Relaxed point defects in Sr2OSe (Pmmn)

Each is one defect in a periodic cell, named by the atoms that it adds and removes. Nearby atoms may have rearranged, and its site needn't be the most stable one. Unless it was free, the lattice is the bulk crystal's, which may come from another functional.

One O vacancy (O11Se12Sr24, charge +2), relaxed in r2SCAN:
47
Lattice="0 9.869 0 0 4.9345 -9.4425 -12.7027 0 0" pbc="T T T"
Sr -11.644 6.166 -8.309
Sr -11.646 11.095 -7.961
Sr -7.388 6.165 -7.921
Sr -3.198 6.166 -7.919
Sr -7.389 11.099 -7.931
Sr -3.197 11.1 -7.93
Se -5.295 8.646 -7.812
Se -5.293 13.552 -7.814
Se -9.611 8.533 -7.749
Se -0.973 8.531 -7.742
Se -9.611 13.66 -7.747
Se -0.973 13.662 -7.742
O -7.372 6.163 -5.502
O -3.208 6.163 -5.5
O -11.644 11.101 -5.513
O -7.402 11.098 -5.548
O -3.186 11.098 -5.547
Sr -7.369 3.691 -5.284
Sr -3.218 3.691 -5.284
Sr -7.369 8.64 -5.283
Sr -3.217 8.641 -5.284
Sr -11.646 3.568 -5.155
Sr -11.646 8.763 -5.156
Sr -5.292 6.169 -4.169
Sr -9.427 11.103 -4.193
Sr -5.294 11.103 -4.205
Sr -1.159 11.104 -4.196
Sr -9.25 6.167 -4.017
Sr -1.332 6.168 -4.017
O -9.527 3.731 -3.929
O -5.293 3.701 -3.924
O -1.06 3.73 -3.927
O -9.527 8.61 -3.932
O -5.293 8.642 -3.924
O -1.061 8.611 -3.93
Se -11.644 1.239 -1.804
Se -11.645 6.177 -1.794
Se -7.428 1.238 -1.644
Se -3.165 1.238 -1.645
Se -7.405 6.176 -1.603
Se -3.182 6.171 -1.604
Sr -9.506 3.674 -1.51
Sr -5.297 3.672 -1.524
Sr -1.081 3.675 -1.508
Sr -9.504 8.664 -1.511
Sr -5.296 8.668 -1.523
Sr -1.082 8.664 -1.509

One O vacancy (O11Se12Sr24, charge +1, atomic moments summing to 0.2 μB), loosely relaxed in r2SCAN:
47
Lattice="0 9.869 0 0 4.9345 -9.4425 -12.7027 0 0" pbc="T T T"
Sr -11.646 6.165 -8.1
Sr -7.4 6.166 -7.919
Sr -3.187 6.167 -7.918
Sr -11.646 11.102 -7.95
Sr -7.402 11.101 -7.938
Sr -3.184 11.1 -7.938
Se -9.558 8.593 -7.777
Se -5.293 8.636 -7.801
Se -1.024 8.588 -7.775
Se -9.56 13.606 -7.776
Se -5.293 13.562 -7.805
Se -1.032 13.602 -7.777
O -7.391 6.161 -5.508
O -3.19 6.162 -5.507
O -11.645 11.096 -5.51
O -7.407 11.096 -5.543
O -3.18 11.097 -5.543
Sr -7.387 3.688 -5.263
Sr -3.2 3.689 -5.263
Sr -7.387 8.638 -5.263
Sr -3.199 8.639 -5.264
Sr -11.645 3.633 -5.192
Sr -11.644 8.694 -5.198
Sr -5.291 6.172 -4.191
Sr -9.474 11.105 -4.202
Sr -5.294 11.106 -4.215
Sr -1.112 11.106 -4.203
Sr -9.378 6.171 -4.111
Sr -1.204 6.172 -4.111
O -9.524 3.715 -3.923
O -5.294 3.703 -3.923
O -1.063 3.716 -3.925
O -9.523 8.63 -3.924
O -5.293 8.645 -3.923
O -1.063 8.631 -3.925
Se -11.647 1.236 -1.71
Se -11.644 6.169 -1.695
Se -7.419 1.236 -1.645
Se -3.173 1.237 -1.648
Se -7.408 6.174 -1.637
Se -3.177 6.169 -1.641
Sr -9.52 3.696 -1.513
Sr -5.296 3.687 -1.521
Sr -1.066 3.696 -1.514
Sr -9.519 8.641 -1.514
Sr -1.069 8.642 -1.515
Sr -5.295 8.65 -1.521

One Se vacancy (O12Se11Sr24, charge +1, atomic moments summing to 0.2 μB), loosely relaxed in r2SCAN:
47
Lattice="0 9.869 0 0 4.9345 -9.4425 -12.7027 0 0" pbc="T T T"
Sr -11.645 6.167 -7.891
Sr -7.388 6.166 -7.927
Sr -3.2 6.165 -7.929
Sr -11.645 11.102 -7.9
Sr -7.406 11.1 -7.939
Sr -3.184 11.101 -7.941
Se -9.537 8.642 -7.794
Se -5.294 8.63 -7.798
Se -1.048 8.643 -7.793
Se -9.535 13.561 -7.795
Se -5.295 13.564 -7.801
Se -1.051 13.56 -7.795
O -11.648 11.096 -5.555
O -11.646 6.163 -5.46
O -7.4 6.161 -5.537
O -3.188 6.161 -5.54
O -7.414 11.095 -5.537
O -3.175 11.095 -5.54
Sr -11.646 3.707 -5.21
Sr -7.405 3.687 -5.239
Sr -3.185 3.686 -5.242
Sr -11.645 8.618 -5.208
Sr -7.404 8.639 -5.24
Sr -3.188 8.64 -5.24
Sr -9.534 11.105 -4.266
Sr -1.058 11.104 -4.265
Sr -9.467 6.172 -4.238
Sr -5.293 6.17 -4.225
Sr -1.123 6.172 -4.239
Sr -5.294 11.105 -4.231
O -9.535 3.712 -3.888
O -5.294 3.708 -3.92
O -1.056 3.713 -3.887
O -9.537 8.631 -3.885
O -5.297 8.637 -3.921
O -1.052 8.631 -3.888
Se -11.645 1.233 -1.655
Se -7.383 1.238 -1.669
Se -3.205 1.233 -1.668
Se -7.478 6.164 -1.658
Se -3.109 6.174 -1.657
Sr -9.451 3.604 -1.505
Sr -1.138 3.604 -1.505
Sr -5.292 3.732 -1.526
Sr -5.297 8.604 -1.526
Sr -9.451 8.729 -1.502
Sr -1.14 8.732 -1.503

One Sr vacancy (O12Se12Sr23, charge -2), loosely relaxed in r2SCAN:
47
Lattice="0 9.869 0 0 4.9345 -9.4425 -12.7027 0 0" pbc="T T T"
Sr -7.423 6.148 -7.925
Sr -3.163 6.148 -7.92
Sr -11.653 6.387 -7.851
Sr -11.65 10.883 -7.852
Sr -7.424 11.123 -7.928
Sr -3.16 11.123 -7.921
Se -9.423 8.633 -7.841
Se -5.296 8.638 -7.795
Se -1.163 8.632 -7.847
Se -9.505 13.571 -7.775
Se -5.296 13.568 -7.788
Se -1.088 13.569 -7.784
O -11.641 6.076 -5.584
O -11.645 11.191 -5.585
O -7.412 6.158 -5.536
O -3.18 6.16 -5.531
O -7.411 11.103 -5.537
O -3.179 11.104 -5.531
Sr -11.648 3.698 -5.281
Sr -7.503 3.698 -5.171
Sr -3.082 3.7 -5.179
Sr -7.355 8.632 -5.243
Sr -3.219 8.632 -5.248
Sr -9.666 6.354 -4.298
Sr -0.917 6.352 -4.307
Sr -9.666 10.922 -4.304
Sr -0.921 10.924 -4.308
Sr -5.298 6.142 -4.218
Sr -5.297 11.136 -4.22
O -9.559 3.708 -3.942
O -5.29 3.707 -3.905
O -1.032 3.711 -3.938
O -5.283 8.642 -3.923
O -9.205 8.641 -3.751
O -1.371 8.64 -3.748
Se -11.646 1.233 -1.644
Se -7.378 1.271 -1.631
Se -3.206 1.269 -1.641
Sr -9.522 3.702 -1.591
Sr -1.059 3.702 -1.587
Se -7.377 6.141 -1.629
Se -3.208 6.141 -1.638
Se -11.647 6.184 -1.643
Sr -5.301 3.703 -1.497
Sr -9.499 8.64 -1.459
Sr -5.3 8.636 -1.546
Sr -1.083 8.639 -1.451

One interstitial O atom (O13Se12Sr24, charge -2), loosely relaxed in r2SCAN:
49
Lattice="0 9.869 0 0 4.9345 -9.4425 -12.7027 0 0" pbc="T T T"
Sr -11.646 6.62 -8.185
Sr -11.643 10.636 -8.183
Sr -7.405 6.149 -7.874
Sr -3.185 6.152 -7.874
Sr -7.407 11.103 -7.877
Sr -3.184 11.104 -7.876
Se -9.442 13.559 -7.826
Se -1.148 13.561 -7.827
Se -5.297 8.626 -7.743
Se -5.295 13.561 -7.725
Se -9.26 8.619 -7.576
Se -1.33 8.623 -7.58
O -11.645 11.03 -5.652
Sr -11.644 3.696 -5.571
O -11.645 6.221 -5.644
O -7.353 6.137 -5.472
O -3.233 6.138 -5.472
O -7.355 11.111 -5.474
O -3.231 11.112 -5.474
Sr -7.422 3.692 -5.167
Sr -3.164 3.693 -5.167
Sr -7.369 8.626 -5.143
Sr -3.219 8.627 -5.144
Sr -11.646 8.628 -5.026
Sr -9.567 6.145 -4.287
Sr -1.02 6.146 -4.287
Sr -9.567 11.112 -4.295
Sr -1.02 11.112 -4.293
Sr -5.293 6.156 -4.111
Sr -5.293 11.112 -4.115
O -9.611 3.694 -3.999
O -0.975 3.695 -3.999
O -5.292 3.7 -3.855
O -9.435 8.631 -3.909
O -1.154 8.632 -3.911
O -5.294 8.637 -3.804
Se -11.647 6.457 -1.88
Se -11.646 10.819 -1.893
Se -3.181 1.249 -1.601
Se -7.411 1.254 -1.602
Se -7.404 6.14 -1.6
Se -3.184 6.144 -1.597
Sr -9.74 3.698 -1.469
Sr -5.293 3.697 -1.453
Sr -0.845 3.7 -1.467
Sr -9.496 8.628 -1.517
Sr -1.094 8.629 -1.519
Sr -5.296 8.626 -1.433
O -11.642 3.694 -0.134

One interstitial O atom (O13Se12Sr24, charge -1, atomic moments summing to 0.7 μB), relaxed in r2SCAN:
49
Lattice="0 9.869 0 0 4.9345 -9.4425 -12.7027 0 0" pbc="T T T"
O -11.965 8.634 -9.295
Sr -11.624 6.442 -8.088
Sr -11.628 10.812 -8.09
Sr -7.386 6.148 -7.895
Sr -3.187 6.119 -7.904
Sr -7.389 11.105 -7.897
Sr -3.188 11.135 -7.903
Se -5.239 8.626 -7.754
Se -9.469 13.56 -7.809
Se -1.081 13.558 -7.826
Se -9.291 8.621 -7.664
Se -1.202 8.626 -7.69
Se -5.285 13.56 -7.746
O -11.628 6.2 -5.623
O -11.627 11.043 -5.624
Sr -11.63 3.688 -5.456
O -7.362 6.135 -5.492
O -3.187 6.148 -5.505
O -7.363 11.109 -5.493
O -3.187 11.101 -5.505
Sr -7.418 3.69 -5.154
Sr -3.162 3.693 -5.185
Sr -7.371 8.625 -5.185
Sr -3.208 8.626 -5.175
Sr -11.609 8.626 -5.096
Sr -9.537 6.15 -4.25
Sr -1.011 6.154 -4.277
Sr -1.013 11.109 -4.279
Sr -5.283 6.154 -4.159
Sr -9.535 11.115 -4.25
Sr -5.283 11.108 -4.16
O -0.998 3.699 -3.978
O -9.602 3.7 -3.908
O -5.284 3.699 -3.865
O -9.448 8.635 -3.92
O -1.103 8.632 -3.945
O -5.277 8.634 -3.849
Se -11.631 1.038 -1.828
Se -11.631 6.37 -1.824
Se -3.174 1.245 -1.644
Se -7.422 1.261 -1.633
Se -7.42 6.137 -1.633
Se -3.175 6.149 -1.639
Sr -5.338 3.695 -1.458
Sr -1.007 3.698 -1.505
Sr -9.489 8.631 -1.52
Sr -5.31 8.628 -1.468
Sr -1.07 8.63 -1.538
Sr -9.837 3.698 -1.438

One interstitial Se atom (O12Se13Sr24, charge -2), loosely relaxed in r2SCAN:
49
Lattice="0 9.869 0 0 4.9345 -9.4425 -12.7027 0 0" pbc="T T T"
Sr -11.642 6.239 -8.02
Sr -11.65 10.991 -8.03
Sr -7.39 6.197 -7.871
Sr -3.193 6.2 -7.87
Sr -7.399 11.061 -7.877
Sr -3.196 11.065 -7.873
Se -5.294 8.632 -7.783
Se -9.501 13.562 -7.793
Se -5.295 13.56 -7.761
Se -1.092 13.562 -7.791
Se -9.233 8.628 -7.451
Se -1.356 8.637 -7.453
O -11.643 6.165 -5.599
O -11.645 11.077 -5.611
O -7.313 6.136 -5.478
O -3.272 6.138 -5.478
O -7.312 11.113 -5.483
O -3.275 11.116 -5.479
Sr -11.645 3.687 -5.282
Sr -7.364 3.692 -5.266
Sr -3.223 3.693 -5.263
Sr -7.308 8.627 -5.134
Sr -3.276 8.629 -5.137
Sr -11.644 8.629 -4.969
Sr -9.527 6.188 -4.322
Sr -1.058 6.188 -4.324
Sr -9.526 11.073 -4.331
Sr -1.061 11.074 -4.327
Sr -5.294 6.156 -4.092
Sr -5.294 11.113 -4.09
O -9.469 3.696 -4.02
O -1.116 3.697 -4.017
O -9.351 8.632 -3.916
O -1.233 8.632 -3.917
O -5.294 3.701 -3.85
O -5.291 8.636 -3.755
Se -11.65 6.577 -2.024
Se -11.643 10.679 -2.038
Se -7.367 1.223 -1.597
Se -3.224 1.225 -1.593
Sr -9.273 3.7 -1.63
Sr -1.314 3.709 -1.625
Se -7.357 6.174 -1.597
Se -3.236 6.175 -1.594
Sr -5.293 3.698 -1.451
Sr -9.502 8.619 -1.542
Sr -1.087 8.625 -1.543
Sr -5.295 8.63 -1.395
Se -11.645 3.672 -0.243

One interstitial Se atom (O12Se13Sr24, charge -1, atomic moments summing to 0.6 μB), relaxed in r2SCAN:
49
Lattice="0 9.869 0 0 4.9345 -9.4425 -12.7027 0 0" pbc="T T T"
Sr -11.646 10.944 -7.979
Sr -7.435 6.236 -7.903
Sr -3.154 6.235 -7.905
Sr -7.371 11.127 -7.877
Sr -3.221 11.129 -7.877
Sr -11.643 5.952 -7.842
Se -5.297 8.647 -7.804
Se -9.492 13.543 -7.755
Se -1.097 13.54 -7.751
Se -5.294 13.641 -7.779
Se -9.357 8.763 -7.588
Se -1.235 8.769 -7.592
O -11.642 11.105 -5.575
O -11.644 6.149 -5.485
O -7.367 6.181 -5.513
O -3.217 6.182 -5.514
O -7.312 11.148 -5.491
O -3.274 11.15 -5.49
Sr -7.368 3.727 -5.247
Sr -3.22 3.727 -5.244
Sr -7.344 8.661 -5.216
Sr -3.243 8.662 -5.216
Sr -11.645 3.654 -5.107
Sr -11.644 8.656 -5.056
Sr -9.513 6.188 -4.267
Sr -1.073 6.188 -4.267
Sr -9.482 11.085 -4.282
Sr -1.104 11.086 -4.282
Sr -5.293 6.203 -4.166
Sr -5.294 11.141 -4.115
O -9.45 3.708 -3.929
O -5.295 3.749 -3.861
O -1.136 3.709 -3.929
O -9.383 8.607 -3.93
O -1.203 8.608 -3.929
O -5.294 8.674 -3.847
Se -11.641 10.467 -2.12
Se -11.645 6.356 -1.765
Se -7.397 1.275 -1.611
Se -3.192 1.275 -1.613
Se -7.307 6.249 -1.613
Se -3.285 6.254 -1.614
Sr -5.293 3.723 -1.471
Sr -9.23 3.861 -1.547
Sr -1.363 3.868 -1.548
Sr -9.453 8.571 -1.527
Sr -1.133 8.574 -1.527
Sr -5.295 8.712 -1.467
Se -11.648 2.875 -0.553

One interstitial Sr atom (O12Se12Sr25, charge +2), loosely relaxed in r2SCAN:
49
Lattice="0 9.869 0 0 4.9345 -9.4425 -12.7027 0 0" pbc="T T T"
Sr -11.643 6.025 -8.079
Sr -11.646 11.227 -8.065
Sr -7.363 6.208 -7.995
Sr -3.226 6.208 -7.999
Sr -7.363 11.04 -7.992
Sr -3.23 11.039 -7.996
Se -9.471 8.624 -7.94
Se -5.295 8.619 -7.851
Se -1.117 8.625 -7.934
Se -9.526 13.556 -7.872
Se -5.297 13.551 -7.93
Se -1.058 13.554 -7.874
Sr -11.642 8.617 -5.878
O -11.649 6.186 -5.621
O -7.412 6.167 -5.612
O -3.177 6.17 -5.616
O -11.647 11.038 -5.601
O -7.409 11.072 -5.611
O -3.18 11.075 -5.615
Sr -7.382 3.689 -5.355
Sr -3.21 3.692 -5.35
Sr -11.645 3.685 -5.262
Sr -7.384 8.621 -5.308
Sr -3.2 8.624 -5.303
Sr -9.505 6.143 -4.343
Sr -5.292 6.148 -4.306
Sr -1.087 6.141 -4.341
Sr -9.494 11.126 -4.336
Sr -5.292 11.109 -4.307
Sr -1.097 11.124 -4.335
O -9.505 3.701 -4.034
O -5.297 3.694 -4.021
O -1.084 3.7 -4.036
O -5.292 8.63 -4
O -9.602 8.632 -3.868
O -0.98 8.63 -3.866
Sr -11.642 8.65 -2.786
Se -7.352 1.264 -1.757
Se -3.232 1.258 -1.748
Se -11.651 1.434 -1.689
Se -11.647 5.991 -1.693
Se -7.354 6.117 -1.747
Se -3.236 6.117 -1.743
Sr -9.48 3.693 -1.623
Sr -5.285 3.686 -1.617
Sr -1.119 3.696 -1.624
Sr -5.284 8.629 -1.621
Sr -8.919 8.614 -1.406
Sr -1.69 8.612 -1.412

One interstitial Sr atom (O12Se12Sr25, charge +1, atomic moments summing to 0.3 μB), relaxed in r2SCAN:
49
Lattice="0 9.869 0 0 4.9345 -9.4425 -12.7027 0 0" pbc="T T T"
Sr -11.646 5.928 -8.166
Sr -11.65 11.334 -8.172
Sr -7.365 6.202 -7.986
Sr -3.229 6.205 -7.984
Se -9.441 8.618 -7.959
Sr -7.37 11.045 -7.986
Sr -3.225 11.044 -7.985
Se -1.138 8.618 -7.949
Se -5.294 13.553 -7.912
Se -5.295 8.622 -7.833
Se -9.447 13.559 -7.774
Se -1.15 13.562 -7.77
Sr -11.629 8.634 -5.937
O -11.646 6.186 -5.675
O -11.645 11.063 -5.674
O -7.383 6.175 -5.601
O -3.203 6.176 -5.601
O -7.388 11.069 -5.601
O -3.2 11.071 -5.601
Sr -7.362 3.69 -5.336
Sr -3.226 3.69 -5.329
Sr -7.385 8.624 -5.277
Sr -3.199 8.626 -5.275
Sr -11.642 3.694 -5.209
Sr -9.501 6.134 -4.371
Sr -1.085 6.136 -4.371
Sr -9.504 11.116 -4.366
Sr -1.083 11.116 -4.366
Sr -5.293 6.15 -4.267
Sr -5.294 11.104 -4.269
O -9.462 3.691 -4.039
O -5.298 3.694 -3.98
O -1.123 3.693 -4.042
O -5.293 8.629 -3.984
O -9.579 8.625 -3.891
O -1.018 8.626 -3.886
Sr -11.651 8.613 -2.828
Se -11.649 1.478 -1.813
Se -11.64 5.891 -1.814
Se -7.359 1.252 -1.728
Se -3.234 1.258 -1.724
Se -7.359 6.144 -1.728
Se -3.228 6.139 -1.718
Sr -9.477 3.688 -1.63
Sr -5.295 3.695 -1.576
Sr -1.111 3.693 -1.632
Sr -5.297 8.628 -1.599
Sr -9.008 8.629 -1.355
Sr -1.589 8.639 -1.354

O in place of one Sr atom (O13Se12Sr23, charge +2), relaxed in r2SCAN:
48
Lattice="0 9.869 0 0 4.9345 -9.4425 -12.7027 0 0" pbc="T T T"
Sr -7.464 6.288 -7.965
Sr -3.12 6.29 -7.967
Sr -7.291 10.96 -7.963
Sr -3.303 10.964 -7.966
Sr -11.64 10.892 -7.868
Se -9.978 13.67 -7.886
Se -0.58 13.672 -7.899
Se -5.296 8.592 -7.833
Se -9.469 8.742 -7.796
Se -1.121 8.748 -7.799
Se -5.299 13.59 -7.838
O -11.629 4.556 -7.331
O -7.352 6.168 -5.587
O -3.224 6.166 -5.59
O -11.641 11.064 -5.578
O -7.352 11.131 -5.597
O -3.234 11.132 -5.6
Sr -7.328 3.688 -5.276
Sr -3.261 3.687 -5.276
Sr -11.643 8.482 -5.27
Sr -7.382 8.668 -5.282
Sr -3.208 8.669 -5.286
Sr -11.643 3.722 -4.925
Sr -9.51 11.089 -4.374
Sr -1.074 11.089 -4.382
Sr -5.291 6.206 -4.232
Sr -5.294 11.102 -4.187
O -11.64 6.152 -4.013
Sr -9.171 6.164 -4.024
Sr -1.408 6.164 -4.029
O -9.509 8.629 -3.988
O -1.08 8.629 -3.994
O -9.419 3.708 -3.923
O -5.295 3.733 -3.922
O -1.167 3.707 -3.928
O -5.294 8.652 -3.946
Se -11.645 6.178 -2.137
Se -11.647 1.296 -1.906
Se -7.391 1.227 -1.674
Se -3.196 1.228 -1.677
Se -3.178 6.25 -1.576
Se -7.411 6.251 -1.568
Sr -9.546 8.849 -1.641
Sr -1.046 8.852 -1.646
Sr -9.49 3.517 -1.497
Sr -1.101 3.518 -1.501
Sr -5.297 3.713 -1.539
Sr -5.297 8.666 -1.531

O in place of one Sr atom (O13Se12Sr23, charge +4), loosely relaxed in r2SCAN:
48
Lattice="0 9.869 0 0 4.9345 -9.4425 -12.7027 0 0" pbc="T T T"
Se -9.832 8.078 -8.256
Se -9.845 4.239 -8.059
Se -11.234 6.152 -8.146
Sr -7.211 6.167 -8.097
Sr -7.006 11.088 -8.141
Sr -3.013 6.175 -7.976
Sr -11.809 11.07 -8.001
Sr -3.159 11.094 -7.985
Se -5.287 8.59 -7.913
Se -5.286 13.582 -7.922
Se -1.043 8.655 -7.807
Se -0.981 13.591 -7.81
O -11.025 6.613 -6.304
O -7.463 11.083 -5.838
O -7.397 6.157 -5.693
O -3.199 6.158 -5.57
O -11.649 11.074 -5.568
O -3.239 11.099 -5.614
Sr -7.343 3.707 -5.395
Sr -7.36 8.6 -5.363
Sr -11.773 3.611 -5.265
Sr -3.221 3.704 -5.332
Sr -3.225 8.617 -5.33
O -11.816 6.082 -5.189
Sr -11.81 8.681 -5.218
Sr -9.429 11.083 -4.458
Sr -9.434 6.157 -4.351
Sr -5.342 11.102 -4.353
Sr -5.31 6.167 -4.286
Sr -1.255 11.1 -4.287
O -9.549 3.672 -4.128
Sr -1.288 6.161 -4.103
O -9.572 8.639 -4.072
O -5.329 3.687 -4.028
O -5.334 8.649 -4.031
O -1.076 3.662 -3.878
O -1.116 8.663 -3.857
Se -7.545 1.215 -1.831
Sr -9.378 3.832 -1.794
Se -7.403 6.163 -1.761
Se -3.09 1.227 -1.702
Se -11.621 6.154 -1.691
Se -3.278 6.152 -1.668
Sr -9.403 8.478 -1.735
Sr -5.265 3.617 -1.638
Sr -5.28 8.697 -1.643
Sr -1.206 3.818 -1.491
Sr -1.235 8.497 -1.488

O in place of one Sr atom (O13Se12Sr23, charge -2), loosely relaxed in r2SCAN:
48
Lattice="0 9.869 0 0 4.9345 -9.4425 -12.7027 0 0" pbc="T T T"
O -10.686 13.302 -8.256
Sr -11.711 11.088 -8.04
Sr -3.013 6.215 -7.881
Sr -3.234 11.107 -7.898
Se -8.872 13.528 -7.921
Sr -7.468 6.395 -7.835
Se -9.458 8.807 -7.783
Se -1.191 8.784 -7.805
Sr -7.279 10.96 -7.838
Se -1.313 13.459 -7.833
Se -5.258 8.589 -7.723
Se -5.438 13.654 -7.708
Sr -11.563 3.914 -5.873
O -11.622 11.197 -5.652
O -3.171 6.202 -5.493
Sr -11.673 8.533 -5.5
O -3.248 11.121 -5.486
O -7.455 6.23 -5.436
O -7.388 11.101 -5.434
O -11.638 6.188 -5.255
Sr -3.195 3.724 -5.222
Sr -3.154 8.672 -5.155
Sr -7.414 3.73 -5.102
Sr -7.508 8.672 -5.008
Sr -0.939 11.19 -4.357
Sr -5.294 6.217 -4.197
Sr -9.683 11.156 -4.247
Sr -1.014 6.158 -4.124
Sr -5.296 11.132 -4.13
O -9.564 3.728 -3.964
Sr -9.616 6.193 -4.029
O -1.133 3.721 -3.934
O -1.041 8.69 -3.939
O -5.284 3.746 -3.845
O -9.646 8.685 -3.842
O -5.323 8.671 -3.821
Se -11.723 1.288 -1.717
Se -3.225 1.244 -1.611
Se -7.463 1.31 -1.612
Se -11.726 6.142 -1.627
Se -7.43 6.144 -1.607
Se -3.232 6.222 -1.634
Sr -9.639 3.646 -1.519
Sr -1.068 3.641 -1.532
Sr -5.311 3.735 -1.466
Sr -1.067 8.745 -1.527
Sr -9.785 8.745 -1.372
Sr -5.4 8.66 -1.422

O in place of one Sr atom (O13Se12Sr23, charge -4), loosely relaxed in r2SCAN:
48
Lattice="0 9.869 0 0 4.9345 -9.4425 -12.7027 0 0" pbc="T T T"
O -11.647 13.308 -9.312
Sr -11.615 11.16 -8.235
Sr -7.454 6.247 -7.768
Sr -3.159 6.273 -7.783
Se -1.181 8.779 -7.758
Sr -3.291 11.045 -7.805
Sr -7.297 11.066 -7.793
Se -9.391 8.783 -7.736
Se -8.958 13.494 -7.676
Se -1.664 13.509 -7.737
Se -5.305 8.613 -7.619
Se -5.313 13.659 -7.634
Sr -11.658 4.298 -6.919
O -11.658 11.337 -5.845
O -11.65 6.174 -5.477
Sr -11.639 8.572 -5.495
O -7.392 6.235 -5.367
O -3.191 6.234 -5.379
O -7.328 11.092 -5.382
O -3.251 11.091 -5.397
Sr -7.299 3.727 -5.113
Sr -3.27 3.727 -5.135
Sr -3.055 8.672 -4.963
Sr -7.531 8.674 -4.942
Sr -9.731 11.308 -4.428
Sr -0.86 11.295 -4.409
Sr -9.657 6.052 -4.141
Sr -0.933 6.07 -4.132
Sr -5.288 6.239 -4.056
Sr -5.286 11.098 -4.015
O -9.69 8.664 -3.901
O -0.899 8.669 -3.913
O -9.218 3.696 -3.764
O -1.339 3.703 -3.798
O -5.278 3.736 -3.734
O -5.282 8.664 -3.714
Se -11.64 1.408 -1.868
Se -11.643 5.77 -1.798
Se -7.377 1.218 -1.492
Se -3.215 1.232 -1.503
Sr -1.087 3.581 -1.469
Se -7.391 6.205 -1.523
Se -3.192 6.195 -1.531
Sr -9.496 3.579 -1.449
Sr -5.293 3.727 -1.374
Sr -9.816 8.723 -1.31
Sr -5.282 8.654 -1.301
Sr -0.761 8.726 -1.318

O in place of one Sr atom (O13Se12Sr23, charge +3, atomic moments summing to 0.6 μB), loosely relaxed in r2SCAN:
48
Lattice="0 9.869 0 0 4.9345 -9.4425 -12.7027 0 0" pbc="T T T"
Se -10.848 6.017 -8.191
Sr -7.141 11.008 -8.087
Sr -2.995 6.142 -7.993
Sr -7.304 6.246 -8.045
Se -9.467 8.825 -7.953
Sr -11.819 11.05 -8.021
Sr -3.211 11.077 -8.013
Se -5.252 8.578 -7.904
Se -1.061 8.663 -7.856
Se -5.366 13.583 -7.903
Se -9.735 13.844 -7.913
Se -1.116 13.431 -7.837
O -10.761 6.639 -6.461
O -7.445 11.11 -5.738
O -3.188 6.143 -5.59
O -7.446 6.161 -5.647
O -3.29 11.077 -5.62
O -11.743 6.075 -5.49
O -11.688 11.082 -5.547
Sr -11.749 8.665 -5.351
Sr -11.789 3.605 -5.313
Sr -7.39 3.709 -5.338
Sr -3.246 3.687 -5.337
Sr -7.432 8.613 -5.336
Sr -3.245 8.609 -5.344
Sr -9.472 11.087 -4.432
Sr -1.25 11.077 -4.363
Sr -9.485 6.134 -4.294
Sr -5.319 6.16 -4.309
Sr -5.352 11.085 -4.317
Sr -1.204 6.164 -4.228
O -9.616 3.665 -4.025
O -5.349 3.68 -4.007
O -9.61 8.633 -4.01
O -5.356 8.635 -4.017
O -1.084 3.666 -3.919
O -1.078 8.643 -3.931
Se -7.635 1.22 -1.763
Se -7.412 6.17 -1.767
Se -3.102 1.22 -1.73
Se -11.667 6.173 -1.74
Se -3.276 6.158 -1.744
Sr -9.425 8.447 -1.685
Sr -5.303 3.651 -1.624
Sr -9.438 3.855 -1.638
Sr -5.308 8.657 -1.626
Sr -1.252 3.84 -1.533
Sr -1.242 8.472 -1.539

O in place of one Sr atom (O13Se12Sr23, charge +1, atomic moments summing to 0.7 μB), loosely relaxed in r2SCAN:
48
Lattice="0 9.869 0 0 4.9345 -9.4425 -12.7027 0 0" pbc="T T T"
Se -8.973 13.576 -8.057
Sr -3.029 6.241 -7.965
Sr -7.399 6.424 -7.971
Sr -7.263 10.958 -7.993
Sr -3.194 11.097 -7.964
Se -5.412 13.643 -7.85
Se -5.248 8.619 -7.845
Se -9.527 8.824 -7.806
Se -1.1 8.765 -7.793
Sr -11.711 11.134 -7.812
Se -1.152 13.506 -7.818
O -10.484 13.208 -7.184
O -7.379 6.224 -5.594
O -3.259 6.192 -5.59
O -3.295 11.131 -5.557
O -7.386 11.153 -5.588
O -11.752 11.066 -5.495
Sr -7.362 3.714 -5.273
Sr -3.246 3.7 -5.326
Sr -7.412 8.715 -5.266
Sr -3.24 8.691 -5.315
Sr -11.738 8.557 -5.242
Sr -11.749 3.801 -5.118
Sr -9.582 11.152 -4.403
Sr -1.151 11.121 -4.289
Sr -5.317 6.218 -4.246
Sr -5.322 11.135 -4.186
Sr -9.226 6.193 -4.07
O -9.527 3.745 -3.966
O -5.312 3.748 -3.95
O -11.698 6.2 -4.034
Sr -1.469 6.194 -4.007
O -9.546 8.669 -4.008
O -1.197 3.738 -3.89
O -1.153 8.65 -3.925
O -5.328 8.674 -3.944
Se -11.676 6.187 -2.15
Se -11.679 1.268 -1.811
Se -7.435 1.268 -1.691
Se -3.241 1.256 -1.662
Se -7.419 6.193 -1.654
Sr -9.58 8.857 -1.679
Sr -5.292 3.746 -1.557
Se -3.263 6.222 -1.599
Sr -9.557 3.557 -1.531
Sr -1.115 3.557 -1.478
Sr -5.336 8.663 -1.542
Sr -1.128 8.83 -1.519
